Relaxed structures: Fm-3m Al(100) on P4/mmm TaRu(101)

10 cells of Al(100) on 6 of TaRu(101), with [021] along [10-1]; the film is strained by +2.6% and +2.2% in the plane and −2.3% along its normal. The learned potential PET-MAD placed the film on the substrate, for up to three pairs of terminations. DFT then relaxed up to 6 Å on each side of the interface, with the rest of the substrate held and the rest of the film rigid, and the same atoms of each slab alone.

The interface (Al60Ru36Ta36), relaxed in r2SCAN+rVV10:
132
Lattice="0 9.0917 0 -9.1255 0 0 0 0 38.4" pbc="T T F"
Ta -6.083 3.039 7.509
Ta -3.041 3.039 7.509
Ta 0.001 3.039 7.509
Ta -6.083 7.585 7.509
Ta -3.041 7.585 7.509
Ta 0.001 7.585 7.509
Ru -7.602 0.77 7.721
Ru -4.56 0.77 7.721
Ru -1.518 0.77 7.721
Ru -7.602 5.316 7.721
Ru -4.56 5.316 7.721
Ru -1.518 5.316 7.721
Ta -6.084 0.764 9.76
Ta -3.042 0.764 9.76
Ta 0 0.764 9.76
Ru -7.606 3.041 9.774
Ru -4.564 3.041 9.774
Ru -1.523 3.041 9.774
Ta -6.084 5.31 9.76
Ta -3.042 5.31 9.76
Ta 0 5.31 9.76
Ru -7.606 7.587 9.774
Ru -4.564 7.587 9.774
Ru -1.523 7.587 9.774
Ru -7.605 0.712 12.04
Ru -4.563 0.712 12.04
Ru -1.521 0.712 12.04
Ta -6.084 2.985 12.04
Ta -3.042 2.985 12.04
Ta 0 2.985 12.04
Ru -7.605 5.258 12.04
Ru -4.563 5.258 12.04
Ru -1.521 5.258 12.04
Ta -6.084 7.531 12.04
Ta -3.042 7.531 12.04
Ta 0 7.531 12.04
Ru -4.566 7.527 14.15
Ru -1.521 7.515 14.142
Ru -7.602 2.968 14.154
Ru -4.564 2.953 14.152
Ru -1.519 2.959 14.155
Ru -7.604 7.516 14.15
Ta -6.094 0.647 14.399
Ta -3.043 0.639 14.392
Ta -0.011 0.628 14.384
Ta -9.123 5.186 14.403
Ta -6.073 5.171 14.394
Ta -3.038 5.165 14.384
Ta -3.024 6.996 16.449
Ta -3.064 2.442 16.523
Ta -9.118 2.455 16.481
Ta -6.11 6.998 16.461
Ta -0.004 6.993 16.5
Ta -6.07 2.457 16.556
Ru -7.635 0.134 16.672
Ru -4.579 0.147 16.685
Ru -1.559 0.12 16.691
Ru -4.553 4.636 16.684
Ru -7.587 4.66 16.724
Ru -1.491 4.658 16.688
Ru -4.548 6.914 18.639
Ru -1.524 2.384 18.748
Ta -6.162 0.067 18.808
Ta -0.113 0.137 18.825
Ru -7.624 2.351 18.783
Ta -2.963 4.692 18.799
Ru -1.523 6.895 18.778
Ru -7.617 6.984 18.783
Ta -3.153 0.049 18.879
Ru -4.579 2.393 18.943
Ta -9.03 4.649 18.883
Ta -6.002 4.781 18.88
Al -0.075 2.38 20.878
Al -2.736 1.827 20.956
Al -6.632 3.23 21.026
Al -1.353 5.269 21.101
Al -7.565 5.941 21.102
Al -4.818 7.157 21.055
Al -1.716 8.07 21.074
Al -7.885 8.757 21.081
Al -5.282 0.826 21.19
Al -4.092 4.275 21.169
Al -0.938 0.719 22.991
Al -7.396 1.566 23.047
Al -1.972 3.39 23.045
Al -8.452 4.237 22.967
Al -5.708 5.208 23.032
Al -2.957 6.187 23.03
Al -0.108 7.031 23.041
Al -3.635 8.885 22.981
Al -4.675 2.515 23.125
Al -6.453 7.907 23.117
Al -5.593 0.659 24.999
Al -2.835 1.571 24.994
Al -0.126 2.487 25.001
Al -6.538 3.393 24.989
Al -3.75 4.327 24.998
Al -1.034 5.239 24.977
Al -7.44 6.122 25.008
Al -4.684 7.034 25.02
Al -1.951 7.929 24.99
Al -8.362 8.84 25.003
Al -1.038 0.666 26.945
Al -7.426 1.575 26.945
Al -4.688 2.484 26.945
Al -1.95 3.393 26.945
Al -8.338 4.303 26.945
Al -5.6 5.212 26.945
Al -2.863 6.121 26.945
Al -0.125 7.03 26.945
Al -6.513 7.939 26.945
Al -3.775 8.848 26.945
Al -5.602 0.665 28.918
Al -2.864 1.575 28.918
Al -0.126 2.484 28.918
Al -6.514 3.393 28.918
Al -3.777 4.302 28.918
Al -1.039 5.211 28.918
Al -7.427 6.12 28.918
Al -4.689 7.03 28.918
Al -1.951 7.939 28.918
Al -8.339 8.848 28.918
Al -1.04 0.664 30.91
Al -7.427 1.573 30.91
Al -4.69 2.483 30.91
Al -1.952 3.392 30.91
Al -8.34 4.301 30.91
Al -5.602 5.21 30.91
Al -2.865 6.119 30.91
Al -0.127 7.029 30.91
Al -6.515 7.938 30.91
Al -3.777 8.847 30.91

The strained slab of Fm-3m Al(100) alone (Al60), relaxed in r2SCAN+rVV10:
60
Lattice="0 9.0917 0 -9.1255 0 0 0 0 23.04" pbc="T T F"
Al -5.599 0.607 6.594
Al -2.861 1.517 6.594
Al -0.124 2.426 6.594
Al -6.512 3.335 6.594
Al -3.774 4.244 6.594
Al -1.036 5.153 6.594
Al -7.424 6.062 6.594
Al -4.686 6.972 6.594
Al -1.949 7.881 6.594
Al -8.337 8.79 6.594
Al -1.036 0.608 8.555
Al -7.424 1.517 8.555
Al -4.686 2.426 8.555
Al -1.948 3.335 8.555
Al -8.336 4.244 8.555
Al -5.599 5.154 8.555
Al -2.861 6.063 8.555
Al -0.123 6.972 8.555
Al -6.511 7.881 8.555
Al -3.774 8.79 8.555
Al -5.598 0.608 10.553
Al -2.86 1.518 10.553
Al -0.123 2.427 10.553
Al -6.511 3.336 10.553
Al -3.773 4.245 10.553
Al -1.035 5.154 10.553
Al -7.423 6.063 10.553
Al -4.685 6.973 10.553
Al -1.948 7.882 10.553
Al -8.336 8.791 10.553
Al -1.035 0.609 12.51
Al -7.423 1.518 12.51
Al -4.685 2.427 12.51
Al -1.947 3.336 12.51
Al -8.335 4.245 12.51
Al -5.598 5.155 12.51
Al -2.86 6.064 12.51
Al -0.122 6.973 12.51
Al -6.51 7.882 12.51
Al -3.772 8.791 12.51
Al -5.599 0.608 14.483
Al -2.861 1.518 14.483
Al -0.123 2.427 14.483
Al -6.511 3.336 14.483
Al -3.774 4.245 14.483
Al -1.036 5.154 14.483
Al -7.424 6.063 14.483
Al -4.686 6.973 14.483
Al -1.949 7.882 14.483
Al -8.336 8.791 14.483
Al -1.037 0.607 16.475
Al -7.425 1.516 16.475
Al -4.687 2.426 16.475
Al -1.949 3.335 16.475
Al -8.337 4.244 16.475
Al -5.599 5.153 16.475
Al -2.862 6.062 16.475
Al -0.124 6.971 16.475
Al -6.512 7.881 16.475
Al -3.774 8.79 16.475
